Relaxed surfaces of BiSb2Te4 (R-3m)

Miller indices refer to the conventional cell with roughly a = 4.5 Å, c = 40.1 Å. A slab's termination, or an adsorbate's site, needn't be the most stable one. Unless it was free, the lattice is the bulk crystal's, which may come from another functional.

A (0001) slab with O added as an adsorbate (3 Bi, 1 O, 6 Sb and 12 Te atoms), relaxed in RPBE with the first 15 atoms held:
22
Lattice="0 7.8667 0 -6.8128 3.9334 0 0 0 24.97" pbc="T T F"
Te 0 0 5.794
Te -2.271 3.933 5.794
Te -4.542 7.867 5.794
Sb -4.542 2.622 7.298
Sb 0 2.622 7.298
Sb -2.271 6.556 7.298
Te -2.271 1.311 9.383
Te -4.542 5.244 9.383
Te 0 5.244 9.383
Bi 0 0 11.235
Bi -2.271 3.933 11.235
Bi -4.542 7.867 11.235
Te -4.542 2.622 13.087
Te 0 2.622 13.087
Te -2.271 6.556 13.087
O 0 2.622 17.257
Sb -1.817 1.573 17.875
Sb 0 4.721 17.875
Sb -4.995 5.506 17.875
Te 0 0.017 19.463
Te -2.256 3.925 19.463
Te -4.557 7.858 19.463

A (0001) slab with O added as an adsorbate (3 Bi, 1 O, 6 Sb and 12 Te atoms), relaxed in RPBE with the first 15 atoms held:
22
Lattice="0 7.8667 0 -6.8128 3.9334 0 0 0 24.97" pbc="T T F"
Te 0 0 5.794
Te -2.271 3.933 5.794
Te -4.542 7.867 5.794
Sb -4.542 2.622 7.298
Sb 0 2.622 7.298
Sb -2.271 6.556 7.298
Te -2.271 1.311 9.383
Te -4.542 5.244 9.383
Te 0 5.244 9.383
Bi 0 0 11.235
Bi -2.271 3.933 11.235
Bi -4.542 7.867 11.235
Te -4.542 2.622 13.087
Te 0 2.622 13.087
Te -2.271 6.556 13.087
Sb -2.271 1.311 15.42
Sb 0 5.244 15.42
Te -1.704 3.606 17.135
Te -0.567 7.539 17.135
Te -4.542 8.521 17.135
Sb -4.542 5.244 17.16
O -4.542 5.244 18.998

A (0001) slab with CO added as an adsorbate (3 Bi, 1 C, 1 O, 6 Sb and 12 Te atoms), relaxed in RPBE with the first 15 atoms held:
23
Lattice="0 7.8667 0 -6.8128 3.9334 0 0 0 24.97" pbc="T T F"
Te 0 0 5.794
Te -2.271 3.933 5.794
Te -4.542 7.867 5.794
Sb -4.542 2.622 7.298
Sb 0 2.622 7.298
Sb -2.271 6.556 7.298
Te -2.271 1.311 9.383
Te -4.542 5.244 9.383
Te 0 5.244 9.383
Bi 0 0 11.235
Bi -2.271 3.933 11.235
Bi -4.542 7.867 11.235
Te -4.542 2.622 13.087
Te 0 2.622 13.087
Te -2.271 6.556 13.087
Sb -4.54 5.241 15.159
Sb 0.001 5.242 15.161
Sb -2.273 9.175 15.162
Te -6.812 3.933 16.669
Te -2.273 3.934 16.67
Te -4.541 7.867 16.67
O -0.009 1.562 21.377
C -6.633 4.421 21.709

A (0001) slab (1 Bi, 2 Sb and 4 Te atoms), relaxed in RPBE:
7
Lattice="4.5113 0 0 -2.2557 3.9069 0 0 0 25.0753" pbc="T T F"
Te 0 0 7.052
Sb 0 2.605 8.573
Te 2.256 1.302 10.669
Bi 0 0 12.538
Te 0 2.605 14.406
Sb 2.256 1.302 16.503
Te 0 0 18.023

A (0001) slab with N added as an adsorbate (3 Bi, 1 N, 6 Sb and 12 Te atoms), relaxed in RPBE with the first 15 atoms held:
22
Lattice="0 7.8138 0 -6.767 3.9069 0 0 0 25.0753" pbc="T T F"
Te 0 0 5.802
Te -2.256 3.907 5.802
Te -4.511 7.814 5.802
Sb -4.511 2.605 7.323
Sb 0 2.605 7.323
Sb -2.256 6.512 7.323
Te -2.256 1.302 9.419
Te -4.511 5.209 9.419
Te 0 5.209 9.419
Bi 0 0 11.288
Bi -2.256 3.907 11.288
Bi -4.511 7.814 11.288
Te -4.511 2.605 13.156
Te 0 2.605 13.156
Te -2.256 6.512 13.156
Sb -2.279 1.409 15.288
Sb -6.744 9.223 15.288
Sb -4.511 5.243 15.725
Te -2.108 3.814 16.906
Te -0.147 7.721 16.906
Te -4.511 8.459 17.197
N -4.511 6.486 17.294

A (0001) slab with N added as an adsorbate (3 Bi, 1 N, 6 Sb and 12 Te atoms), relaxed in RPBE with the first 15 atoms held:
22
Lattice="0 7.8138 0 -6.767 3.9069 0 0 0 25.0753" pbc="T T F"
Te 0 0 5.802
Te -2.256 3.907 5.802
Te -4.511 7.814 5.802
Sb -4.511 2.605 7.323
Sb 0 2.605 7.323
Sb -2.256 6.512 7.323
Te -2.256 1.302 9.419
Te -4.511 5.209 9.419
Te 0 5.209 9.419
Bi 0 0 11.288
Bi -2.256 3.907 11.288
Bi -4.511 7.814 11.288
Te -4.511 2.605 13.156
Te 0 2.605 13.156
Te -2.256 6.512 13.156
N 0 2.605 17.822
Sb -1.722 1.61 18.538
Sb 0 4.593 18.538
Sb -5.045 5.517 18.538
Te 0 0.018 20.221
Te -2.24 3.898 20.221
Te -4.527 7.805 20.221

A (0001) slab (3 Bi, 6 Sb and 12 Te atoms), relaxed in RPBE with the first 15 atoms held:
21
Lattice="0 7.8138 0 -6.767 3.9069 0 0 0 25.0753" pbc="T T F"
Te 0 0 5.802
Te -2.256 3.907 5.802
Te -4.511 7.814 5.802
Sb -4.511 2.605 7.323
Sb 0 2.605 7.323
Sb -2.256 6.512 7.323
Te -2.256 1.302 9.419
Te -4.511 5.209 9.419
Te 0 5.209 9.419
Bi 0 0 11.288
Bi -2.256 3.907 11.288
Bi -4.511 7.814 11.288
Te -4.511 2.605 13.156
Te 0 2.605 13.156
Te -2.256 6.512 13.156
Sb -4.511 5.178 15.237
Sb -6.75 9.114 15.241
Sb -2.273 9.114 15.241
Te -6.755 3.902 16.766
Te -2.267 3.902 16.766
Te -4.511 7.836 16.769

A (0001) slab with H added as an adsorbate (3 Bi, 1 H, 6 Sb and 12 Te atoms), relaxed in RPBE with the first 15 atoms held:
22
Lattice="0 7.8138 0 -6.767 3.9069 0 0 0 25.0753" pbc="T T F"
Te 0 0 5.802
Te -2.256 3.907 5.802
Te -4.511 7.814 5.802
Sb -4.511 2.605 7.323
Sb 0 2.605 7.323
Sb -2.256 6.512 7.323
Te -2.256 1.302 9.419
Te -4.511 5.209 9.419
Te 0 5.209 9.419
Bi 0 0 11.288
Bi -2.256 3.907 11.288
Bi -4.511 7.814 11.288
Te -4.511 2.605 13.156
Te 0 2.605 13.156
Te -2.256 6.512 13.156
Sb -2.256 1.302 15.235
Sb 0 5.209 15.235
Sb -4.511 5.209 16.508
Te -1.862 3.68 16.989
Te -0.394 7.587 16.989
Te -4.511 8.268 16.989
H -4.511 5.209 18.243

A (0001) slab with H added as an adsorbate (3 Bi, 1 H, 6 Sb and 12 Te atoms), relaxed in RPBE with the first 15 atoms held:
22
Lattice="0 7.8138 0 -6.767 3.9069 0 0 0 25.0753" pbc="T T F"
Te 0 0 5.802
Te -2.256 3.907 5.802
Te -4.511 7.814 5.802
Sb -4.511 2.605 7.323
Sb 0 2.605 7.323
Sb -2.256 6.512 7.323
Te -2.256 1.302 9.419
Te -4.511 5.209 9.419
Te 0 5.209 9.419
Bi 0 0 11.288
Bi -2.256 3.907 11.288
Bi -4.511 7.814 11.288
Te -4.511 2.605 13.156
Te 0 2.605 13.156
Te -2.256 6.512 13.156
H -2.23 1.648 16.894
Sb -1.655 8.289 18.05
Sb -4.458 7.498 18.647
Sb -3.526 3.708 19.031
Te -1.221 2.426 20.021
Te -5.393 9.68 20.141
Te -3.817 5.836 20.865

A (0001) slab with OH added as an adsorbate (3 Bi, 1 H, 1 O, 6 Sb and 12 Te atoms), relaxed in RPBE with the first 15 atoms held:
23
Lattice="0 7.8138 0 -6.767 3.9069 0 0 0 25.0753" pbc="T T F"
Te 0 0 5.802
Te -2.256 3.907 5.802
Te -4.511 7.814 5.802
Sb -4.511 2.605 7.323
Sb 0 2.605 7.323
Sb -2.256 6.512 7.323
Te -2.256 1.302 9.419
Te -4.511 5.209 9.419
Te 0 5.209 9.419
Bi 0 0 11.288
Bi -2.256 3.907 11.288
Bi -4.511 7.814 11.288
Te -4.511 2.605 13.156
Te 0 2.605 13.156
Te -2.256 6.512 13.156
Sb -0.037 5.206 15.217
Sb -2.277 9.085 15.217
Sb -4.569 5.176 16.557
Te -1.887 3.689 16.964
Te -0.458 7.549 16.993
Te -4.516 8.243 16.964
O -4.718 5.09 18.572
H -3.956 5.53 18.987

A (0001) slab (1 Bi, 2 Sb and 4 Te atoms), relaxed in r2SCAN+rVV10:
7
Lattice="4.5113 0 0 -2.2557 3.9069 0 0 0 24.9623" pbc="T T F"
Te 0 0 7.229
Sb 0 2.605 8.713
Te 2.256 1.302 10.685
Bi 0 0 12.481
Te 0 2.605 14.278
Sb 2.256 1.302 16.249
Te 0 0 17.733

A (2 1 -3 16) slab (9 Bi, 18 Sb and 36 Te atoms), relaxed in r2SCAN+rVV10 with the first 25 atoms held:
63
Lattice="11.9358 0 0 5.1153 15.2448 0 0 0 27.4717" pbc="T T F"
Te 9.378 9.986 11.391
Te 10.231 14.216 11.713
Te 5.968 3.317 11.966
Te 6.82 7.548 12.287
Sb 7.673 12.315 12.286
Bi 3.41 1.526 12.472
Sb 4.263 5.982 12.657
Te 5.115 10.749 12.656
Te 5.968 14.979 12.977
Te 1.705 4.08 13.23
Sb 15.346 13.078 13.55
Te 14.493 8.31 13.552
Bi 11.083 2.289 13.736
Sb 11.936 6.744 13.922
Te 12.788 11.512 13.92
Te 8.526 0.497 14.242
Te 9.378 4.843 14.494
Te 10.231 9.073 14.816
Sb 11.083 13.84 14.814
Bi 6.82 3.051 15
Sb 7.673 7.507 15.186
Te 8.526 12.274 15.184
Te 4.263 1.26 15.506
Te 5.115 5.606 15.759
Te 5.968 9.836 16.081
Te 11.792 5.201 7.528
Sb 9.576 3.54 7.796
Te 6.779 1.204 8.282
Te 7.635 5.43 8.651
Sb 5.355 3.648 8.809
Bi 9.308 14.66 8.914
Te 6.899 12.736 9.331
Te 2.581 1.782 9.415
Te 3.398 6.201 9.888
Bi 5.186 15.076 9.926
Sb 4.043 10.781 10.01
Sb 12.81 4.792 10.17
Te 13.55 9.338 10.232
Te 14.566 13.373 10.31
Te 10.241 2.645 10.611
Bi 7.782 0.754 11.09
Te 11.034 6.937 11.146
Sb 11.867 11.457 11.157
Sb 8.481 5.217 11.555
Sb 6.865 14.605 15.917
Sb 3.479 8.365 16.315
Te 16.248 12.885 16.326
Bi 2.449 3.823 16.382
Te 11.926 1.932 16.861
Te 12.716 6.449 17.162
Te 13.731 10.484 17.24
Sb 14.471 15.03 17.302
Bi 10.16 4.746 17.546
Sb 11.303 9.041 17.461
Te 11.948 13.621 17.584
Te 7.649 2.795 18.057
Te 8.447 7.086 18.141
Bi 6.038 5.162 18.557
Sb 4.875 0.929 18.663
Te 7.711 14.392 18.821
Te 3.451 3.373 19.19
Sb 0.654 1.038 19.676
Te 15.49 14.621 19.943

A (10-11) slab (4 Bi, 8 Sb and 16 Te atoms), relaxed in r2SCAN+rVV10:
28
Lattice="4.5113 0 0 -2.2557 13.1178 0 0 0 29.453" pbc="T T F"
Sb 2.256 3.855 7.592
Te 0 11.27 7.784
Te 0 5.398 8.469
Bi 2.256 13.045 8.738
Te 2.256 7.993 9.38
Te 2.256 2.123 9.973
Sb 0 9.58 10.308
Sb 0 3.937 11.377
Te 2.256 11.794 11.476
Te 2.256 5.623 12.482
Bi 2.256 0.464 12.701
Te 0 8.326 13.248
Te 0 2.281 13.935
Sb 2.256 9.913 14.306
Sb 2.256 4.368 15.147
Te 0 12 15.518
Te 0 5.956 16.205
Bi 0 0.7 16.752
Te 2.256 8.659 16.971
Te 2.256 2.488 17.977
Sb 0 10.345 18.076
Sb 0 4.702 19.145
Te 2.256 12.158 19.48
Te 2.256 6.289 20.073
Bi 2.256 1.237 20.715
Te 0 8.884 20.984
Te 0 3.012 21.669
Sb 2.256 10.426 21.861

A (01-18) slab (4 Bi, 8 Sb and 16 Te atoms), relaxed in r2SCAN+rVV10:
28
Lattice="4.5113 0 0 0 16.701 0 0 0 30.1721" pbc="T T F"
Te 0 9.514 7.386
Te 2.256 13.141 8.388
Sb 2.256 10.118 9.076
Te 2.256 7.199 10.279
Bi 0 13.748 10.283
Te 0 11.018 11.479
Sb 2.256 0.822 12.128
Sb 0 7.651 12.105
Te 2.256 14.619 12.743
Te 0 4.96 13.198
Bi 2.256 11.563 13.59
Te 0 1.267 13.823
Te 2.256 8.463 14.439
Sb 0 15.01 14.977
Sb 2.256 5.487 15.195
Te 0 12.034 15.733
Te 2.256 2.529 16.35
Bi 0 8.934 16.582
Te 2.256 15.537 16.974
Te 0 5.878 17.429
Sb 0 2.974 18.044
Sb 2.256 12.846 18.067
Te 2.256 9.479 18.693
Bi 2.256 6.749 19.889
Te 0 13.298 19.893
Sb 0 10.379 21.096
Te 0 7.356 21.784
Te 2.256 10.983 22.786

A (10-15) slab (9 Bi, 18 Sb and 36 Te atoms), relaxed in r2SCAN+rVV10 with the first 23 atoms held:
63
Lattice="4.5113 0 0 -2.2557 43.7609 0 0 0 24.7725" pbc="T T F"
Sb 0 37.526 10.55
Sb 2.256 16.752 10.726
Te 2.256 39.829 10.857
Te 0 18.705 11.208
Te 2.256 21.568 11.234
Bi 0 42.017 11.221
Te 0 0.444 11.585
Sb 0 23.521 11.716
Sb 2.256 2.747 11.891
Te 2.256 25.824 12.022
Te 0 4.699 12.373
Te 2.256 7.563 12.4
Bi 0 28.011 12.386
Te 2.256 30.199 12.75
Sb 0 9.515 12.881
Sb 0 32.502 13.057
Te 2.256 11.818 13.188
Te 2.256 34.454 13.538
Bi 0 14.006 13.552
Te 0 37.318 13.565
Te 2.256 16.193 13.916
Sb 2.256 39.27 14.046
Sb 0 18.496 14.222
Sb 0 15.488 7.378
Te 0 38.192 7.515
Te 2.256 17.283 7.73
Te 0 20.165 7.764
Bi 2.256 40.136 7.82
Te 0 42.655 8.333
Sb 2.256 21.923 8.361
Te 0 24.397 8.436
Sb 0 1.081 8.564
Te 0 6.04 8.953
Bi 2.256 26.347 8.973
Te 2.256 3.091 9.053
Te 0 28.719 9.366
Sb 2.256 7.795 9.503
Te 0 10.264 9.52
Sb 2.256 30.87 9.677
Bi 2.256 12.185 10.014
Te 0 14.599 10.092
Te 2.256 35.719 10.104
Te 0 32.85 10.212
Te 0 23.173 14.56
Te 2.256 20.304 14.669
Te 0 41.424 14.681
Bi 0 0.077 14.759
Sb 2.256 25.153 15.096
Te 2.256 1.998 15.252
Sb 0 4.466 15.27
Te 0 27.304 15.407
Te 0 9.171 15.719
Te 2.256 6.222 15.819
Bi 2.256 29.675 15.8
Sb 2.256 11.181 16.208
Te 0 31.625 16.337
Te 0 13.368 16.439
Sb 2.256 34.1 16.411
Bi 2.256 15.887 16.952
Te 0 35.858 17.009
Te 2.256 38.739 17.043
Te 0 17.83 17.258
Sb 0 40.535 17.394

A (1 0 -1 10) slab (4 Bi, 8 Sb and 16 Te atoms), relaxed in r2SCAN+rVV10 with the first 12 atoms held:
28
Lattice="4.5113 0 0 0 18.4385 0 0 0 24.6435" pbc="T T F"
Sb 0 4.472 10.156
Te 2.256 2.191 10.593
Bi 0 0 10.939
Te 2.256 16.248 11.285
Sb 0 13.966 11.722
Te 2.256 11.962 11.882
Te 0 9.236 12.762
Sb 2.256 7.232 12.922
Te 0 4.95 13.359
Bi 2.256 2.759 13.705
Te 0 0.569 14.051
Sb 2.256 16.725 14.488
Te 0 3.82 7.317
Sb 2.256 1.872 7.461
Te 0 17.995 7.873
Bi 2.256 15.767 8.276
Te 0 13.677 8.64
Te 0 9.354 9.069
Sb 2.256 11.197 9.087
Te 2.256 6.439 9.891
Te 0 14.759 14.753
Sb 0 10.001 15.557
Te 2.256 11.844 15.575
Te 2.256 7.521 16.004
Bi 0 5.431 16.367
Te 2.256 3.203 16.771
Sb 0 0.888 17.183
Te 2.256 17.378 17.327

A (1 1 -2 15) slab (7 Bi, 14 Sb and 28 Te atoms), relaxed in r2SCAN+rVV10 with the first 21 atoms held:
49
Lattice="7.8138 0 0 -1.3023 17.2505 0 0 0 28.1535" pbc="T T F"
Sb 3.907 6.616 11.645
Te 3.907 13.738 11.837
Te 6.512 0.578 12.39
Te 5.209 3.982 12.35
Bi 5.209 10.905 12.37
Te 6.512 8.072 12.903
Sb 6.512 15.194 13.095
Sb 0 5.142 13.352
Te 0 12.263 13.544
Te 1.302 2.508 14.057
Bi 1.302 9.43 14.077
Te 1.302 16.353 14.096
Te 2.605 6.597 14.61
Sb 2.605 13.719 14.802
Sb 3.907 3.667 15.059
Te 3.907 10.789 15.25
Te 5.209 1.033 15.764
Bi 5.209 7.956 15.784
Te 5.209 14.879 15.803
Te 6.512 5.123 16.317
Sb 6.512 12.245 16.508
Te 1.398 7.986 7.386
Te 2.609 12.215 7.867
Sb 3.627 9.356 8.274
Bi 4.971 13.533 8.908
Te 5.288 6.703 9.04
Te 6.492 11.123 9.451
Sb -0.075 0.982 9.922
Sb 0.009 7.841 9.907
Te -0.08 15.293 10.11
Te 1.294 5.367 10.619
Bi 1.191 12.526 10.594
Te 2.431 1.887 10.652
Te 2.653 9.507 11.147
Sb 2.268 16.564 11.359
Sb 0.336 2.297 16.795
Te -0.048 9.354 17.007
Te 1.311 13.494 17.534
Te 0.174 16.974 17.501
Bi 1.413 6.335 17.56
Te 2.685 3.568 18.043
Sb 3.981 0.629 18.232
Sb 2.596 11.02 18.247
Te 3.927 7.738 18.702
Te 5.13 12.158 19.114
Bi 5.448 5.328 19.246
Sb 6.791 9.505 19.879
Te -0.004 6.645 20.286
Te 1.207 10.875 20.767

A (2 1 -3 13) slab (8 Bi, 16 Sb and 32 Te atoms), relaxed in r2SCAN+rVV10 with the first 22 atoms held:
56
Lattice="11.9358 0 0 -2.5577 14.537 0 0 0 25.7125" pbc="T T F"
Bi 7.673 0.65 10.867
Te -0.853 6.665 11.208
Te 2.558 13.359 11.216
Sb 8.526 5.073 11.44
Sb 0 11.414 11.621
Te 5.968 3.129 11.845
Te 9.378 9.822 11.853
Bi 3.41 1.3 12.193
Te 6.82 7.315 12.534
Te -1.705 14.009 12.541
Sb 4.263 5.723 12.766
Sb 7.673 12.064 12.946
Te 1.705 3.779 13.171
Te 5.115 10.472 13.179
Bi 11.083 1.95 13.519
Te 8.526 0.122 13.867
Te 2.558 7.965 13.86
Sb 0 6.373 14.092
Sb 3.41 12.714 14.272
Te 9.378 4.429 14.497
Te 0.853 11.122 14.505
Bi 6.82 2.6 14.845
Te -0.058 5.131 7.463
Sb 9.578 3.563 7.615
Te 6.791 1.312 8.036
Bi 1.683 14.027 8.348
Te 7.753 5.478 8.605
Te -0.797 12.092 8.681
Sb 5.326 3.658 8.813
Te 2.699 1.786 9.139
Sb 8.317 10.104 9.226
Te 5.86 8.642 9.29
Bi -2.466 14.291 9.623
Te 6.916 12.66 9.782
Te 3.362 6.094 9.992
Sb 0.844 4.62 10.099
Sb 4.192 10.66 10.421
Te 10.192 2.543 10.476
Te 1.674 9.278 10.541
Te 4.302 0.707 15.236
Te 10.261 8.509 15.171
Sb 7.744 7.127 15.291
Sb -0.844 13.167 15.614
Te 8.574 11.693 15.72
Te 5.02 5.127 15.93
Bi 2.466 3.497 16.09
Te 6.076 9.145 16.423
Sb 3.619 7.683 16.487
Te -0.141 1.464 16.574
Sb 6.61 14.129 16.899
Te 0.797 5.695 17.032
Te 4.183 12.309 17.107
Bi 10.253 3.76 17.365
Te 7.703 1.938 17.677
Sb 2.357 14.224 18.097
Te 0.058 12.657 18.249

A (10-14) slab (4 Bi, 8 Sb and 16 Te atoms), relaxed in r2SCAN+rVV10 with the first 10 atoms held:
28
Lattice="4.5113 0 0 0 14.054 0 0 0 28.4781" pbc="T T F"
Te 2.256 2.15 11.947
Sb 0 4.42 12.443
Te 2.256 6.325 13.085
Te 0 9.177 13.349
Sb 2.256 11.082 13.991
Te 0 13.352 14.487
Bi 2.256 1.448 15.031
Te 0 3.598 15.576
Sb 2.256 5.868 16.072
Te 0 7.773 16.714
Te 0 10.55 7.295
Bi 2.256 12.554 7.779
Te 0 0.83 8.344
Sb 2.256 3.053 8.933
Te 0 4.92 9.587
Te 2.256 7.762 9.636
Sb 0 9.541 10.09
Te 2.256 11.973 10.736
Bi 0 0.007 11.253
Te 2.256 10.58 16.881
Sb 0 12.512 17.438
Te 2.256 0.598 18.156
Bi 0 2.99 18.59
Te 2.256 4.906 19.234
Sb 0 7.36 19.581
Te 2.256 9.051 20.289
Te 0 11.903 20.558
Sb 2.256 13.638 20.995

A (10-15) slab (9 Bi, 18 Sb and 36 Te atoms), relaxed in r2SCAN+rVV10 with the first 25 atoms held:
63
Lattice="4.5113 0 0 -2.2557 43.7609 0 0 0 26.0867" pbc="T T F"
Te 0 10.961 11.077
Sb 0 34.038 11.208
Sb 2.256 13.264 11.383
Te 2.256 36.341 11.514
Te 0 15.217 11.865
Te 2.256 18.08 11.891
Bi 0 38.529 11.878
Te 2.256 40.716 12.242
Sb 0 20.033 12.373
Sb 0 43.02 12.549
Te 2.256 22.336 12.679
Te 0 1.211 13.03
Bi 0 24.523 13.043
Te 2.256 4.075 13.057
Te 2.256 26.711 13.407
Sb 0 6.027 13.538
Sb 0 29.014 13.714
Te 2.256 8.33 13.845
Bi 0 10.518 14.209
Te 2.256 30.966 14.195
Te 0 33.83 14.222
Te 2.256 12.705 14.573
Sb 2.256 35.782 14.704
Sb 0 15.008 14.879
Te 0 38.085 15.01
Te 0 30.477 7.448
Sb 2.256 32.231 7.914
Te 0 34.793 8.05
Te 0 16.596 8.459
Bi 2.256 36.796 8.483
Te 0 39.159 8.886
Sb 2.256 18.325 8.996
Te 0 20.88 9.043
Sb 2.256 41.391 9.2
Te 0 2.524 9.593
Bi 2.256 22.788 9.607
Te 0 43.353 9.638
Te 0 25.217 10.011
Sb 2.256 4.281 10.158
Sb 2.256 27.31 10.297
Te 0 6.714 10.413
Bi 2.256 8.744 10.766
Te 2.256 32.096 10.818
Te 0 29.312 10.883
Te 0 19.734 15.204
Te 2.256 16.95 15.269
Bi 2.256 40.303 15.321
Te 0 42.332 15.674
Sb 2.256 21.736 15.79
Sb 0 1.005 15.929
Te 0 23.829 16.076
Te 0 5.693 16.448
Te 2.256 2.761 16.494
Bi 2.256 26.258 16.48
Sb 2.256 7.656 16.887
Te 0 28.167 17.044
Sb 2.256 30.721 17.09
Te 0 9.887 17.201
Bi 2.256 12.251 17.603
Te 0 32.45 17.628
Te 0 14.253 18.036
Sb 2.256 16.815 18.173
Te 0 18.569 18.638

A (10-14) slab (4 Bi, 8 Sb and 16 Te atoms), relaxed in r2SCAN+rVV10:
28
Lattice="4.5113 0 0 0 14.054 0 0 0 28.7104" pbc="T T F"
Te 0 3.591 7.504
Sb 2.256 5.35 7.914
Te 0 8.042 8.227
Bi 2.256 10.194 8.791
Te 0 12.309 9.501
Sb 2.256 0.556 10.252
Te 2.256 5.191 10.78
Sb 0 7.144 11.049
Te 0 2.307 11.079
Te 2.256 9.345 11.705
Bi 0 11.408 12.489
Te 2.256 13.469 13.114
Sb 0 1.641 13.957
Te 0 6.251 14.17
Te 2.256 3.459 14.54
Sb 2.256 8.069 14.753
Te 0 10.294 15.597
Bi 2.256 12.356 16.221
Te 0 0.364 17.006
Te 2.256 7.403 17.631
Sb 2.256 2.565 17.662
Te 0 4.518 17.93
Sb 0 9.154 18.458
Te 2.256 11.455 19.209
Bi 0 13.569 19.919
Te 2.256 1.668 20.483
Sb 0 4.36 20.796
Te 2.256 6.119 21.206

A (10-14) slab (6 Bi, 12 Sb and 24 Te atoms), relaxed in r2SCAN+rVV10:
42
Lattice="4.5113 0 0 0 14.054 0 0 0 35.9676" pbc="T T F"
Te 0 3.894 7.471
Sb 2.256 5.599 8.01
Te 0 8.207 8.422
Bi 2.256 10.276 9.04
Te 0 12.515 9.484
Sb 2.256 0.841 10.007
Te 0 2.532 10.887
Te 2.256 5.353 10.895
Sb 0 7.304 11.275
Te 2.256 9.527 11.921
Bi 0 11.747 12.407
Te 2.256 13.761 13.028
Sb 0 1.892 13.801
Te 2.256 3.716 14.449
Te 0 6.527 14.412
Sb 2.256 8.322 15.098
Te 0 10.65 15.513
Bi 2.256 12.763 16.039
Te 0 0.772 16.851
Sb 2.256 2.915 17.427
Te 0 4.855 18.004
Te 2.256 7.751 17.963
Sb 0 9.691 18.541
Te 2.256 11.834 19.116
Bi 0 13.896 19.928
Te 2.256 1.956 20.455
Sb 0 4.284 20.869
Te 0 8.89 21.519
Te 2.256 6.079 21.556
Sb 2.256 10.714 22.166
Te 0 12.899 22.939
Bi 2.256 0.859 23.56
Te 0 3.079 24.046
Sb 2.256 5.302 24.693
Te 0 7.253 25.072
Te 2.256 10.074 25.081
Sb 0 11.765 25.96
Te 2.256 0.091 26.484
Bi 0 2.33 26.928
Te 2.256 4.399 27.546
Sb 0 7.007 27.957
Te 2.256 8.712 28.496

A (2 0 -2 11) slab (7 Bi, 14 Sb and 28 Te atoms), relaxed in r2SCAN+rVV10 with the first 18 atoms held:
49
Lattice="4.5113 0 0 -2.2557 29.7781 0 0 0 26.2318" pbc="T T F"
Te 2.256 16.15 11.211
Sb 0 18.463 11.428
Te 0 23.295 11.747
Te 2.256 20.432 11.832
Sb 2.256 25.265 12.152
Te 0 27.578 12.368
Bi 0 0 12.646
Te 2.256 2.2 12.924
Sb 0 4.513 13.14
Te 2.256 6.483 13.545
Te 0 9.346 13.459
Sb 2.256 11.315 13.864
Te 0 13.629 14.08
Bi 2.256 15.829 14.358
Te 0 18.029 14.637
Sb 2.256 20.342 14.853
Te 2.256 25.174 15.172
Te 0 22.312 15.257
Te 0 10.006 7.289
Bi 2.256 11.981 7.559
Te 0 14.507 7.852
Sb 2.256 16.696 8.134
Te 2.256 21.636 8.409
Te 0 18.688 8.56
Sb 0 23.416 8.845
Te 2.256 25.896 9.022
Bi 0 27.949 9.213
Te 0 0.453 9.689
Sb 2.256 2.728 9.838
Te 2.256 7.539 9.955
Te 0 4.694 10.262
Sb 0 9.343 10.305
Te 2.256 11.81 10.533
Bi 0 13.967 10.807
Sb 0 27.143 15.429
Te 2.256 29.295 15.956
Bi 2.256 1.923 16.093
Te 0 3.872 16.504
Sb 2.256 6.343 16.465
Te 2.256 11.125 16.742
Te 0 8.098 16.972
Sb 0 13.119 17.085
Te 2.256 15.35 17.408
Bi 0 17.707 17.62
Te 2.256 19.723 18.031
Sb 0 22.22 18.155
Te 0 26.883 18.625
Te 2.256 23.975 18.668
Sb 2.256 28.68 18.802

A (0001) slab with BiTe2 beyond the crystal's formula (6 Bi, 10 Sb and 22 Te atoms), relaxed in r2SCAN+rVV10:
38
Lattice="4.5113 0 0 0 7.8138 0 0 0 51.0682" pbc="T T F"
Te 0 7.619 7.025
Sb 2.256 6.691 8.526
Te 2.256 1.119 10.473
Te 0 5.035 10.626
Bi 0 7.706 12.243
Bi 2.256 3.87 12.34
Te 0 2.45 14.179
Te 2.256 6.452 14.198
Sb 2.256 1.138 16.037
Sb 0 5.095 16.172
Te 0 7.706 17.633
Te 2.256 3.891 17.714
Te 0 2.562 20.256
Te 2.256 6.479 20.265
Sb 2.256 1.304 21.776
Sb 0 5.22 21.781
Te 2.256 3.89 23.738
Te 0 7.798 23.736
Bi 0 2.606 25.537
Bi 2.256 6.51 25.531
Te 2.256 1.318 27.332
Te 0 5.226 27.33
Sb 2.256 3.896 29.287
Sb 0 7.812 29.293
Te 0 2.637 30.803
Te 2.256 6.554 30.812
Te 2.256 1.41 33.435
Te 0 5.225 33.354
Sb 2.256 4.021 34.896
Sb 0 0.165 35.032
Te 0 2.664 36.87
Te 2.256 6.667 36.889
Bi 0 5.246 38.728
Bi 2.256 1.41 38.825
Te 2.256 4.081 40.442
Te 0 0.184 40.595
Sb 0 2.425 42.542
Te 2.256 1.497 44.043

A (0001) slab with O added as an adsorbate (3 Bi, 1 O, 6 Sb and 12 Te atoms), relaxed in RPBE with the first 15 atoms held:
22
Lattice="0 7.8138 0 -6.767 3.9069 0 0 0 25.0753" pbc="T T F"
Te 0 0 5.802
Te -2.256 3.907 5.802
Te -4.511 7.814 5.802
Sb -4.511 2.605 7.323
Sb 0 2.605 7.323
Sb -2.256 6.512 7.323
Te -2.256 1.302 9.419
Te -4.511 5.209 9.419
Te 0 5.209 9.419
Bi 0 0 11.288
Bi -2.256 3.907 11.288
Bi -4.511 7.814 11.288
Te -4.511 2.605 13.156
Te 0 2.605 13.156
Te -2.256 6.512 13.156
O 0 2.605 17.403
Sb -1.816 1.556 18.027
Sb 0 4.702 18.027
Sb -4.951 5.463 18.027
Te 0 0.007 19.624
Te -2.25 3.904 19.624
Te -4.517 7.81 19.624

A (0001) slab with O added as an adsorbate (3 Bi, 1 O, 6 Sb and 12 Te atoms), relaxed in RPBE with the first 15 atoms held:
22
Lattice="0 7.8138 0 -6.767 3.9069 0 0 0 25.0753" pbc="T T F"
Te 0 0 5.802
Te -2.256 3.907 5.802
Te -4.511 7.814 5.802
Sb -4.511 2.605 7.323
Sb 0 2.605 7.323
Sb -2.256 6.512 7.323
Te -2.256 1.302 9.419
Te -4.511 5.209 9.419
Te 0 5.209 9.419
Bi 0 0 11.288
Bi -2.256 3.907 11.288
Bi -4.511 7.814 11.288
Te -4.511 2.605 13.156
Te 0 2.605 13.156
Te -2.256 6.512 13.156
Sb -2.256 1.302 15.502
Sb 0 5.209 15.502
Te -1.683 3.576 17.231
Te -0.572 7.483 17.231
Te -4.511 8.475 17.231
Sb -4.511 5.209 17.278
O -4.511 5.209 19.116
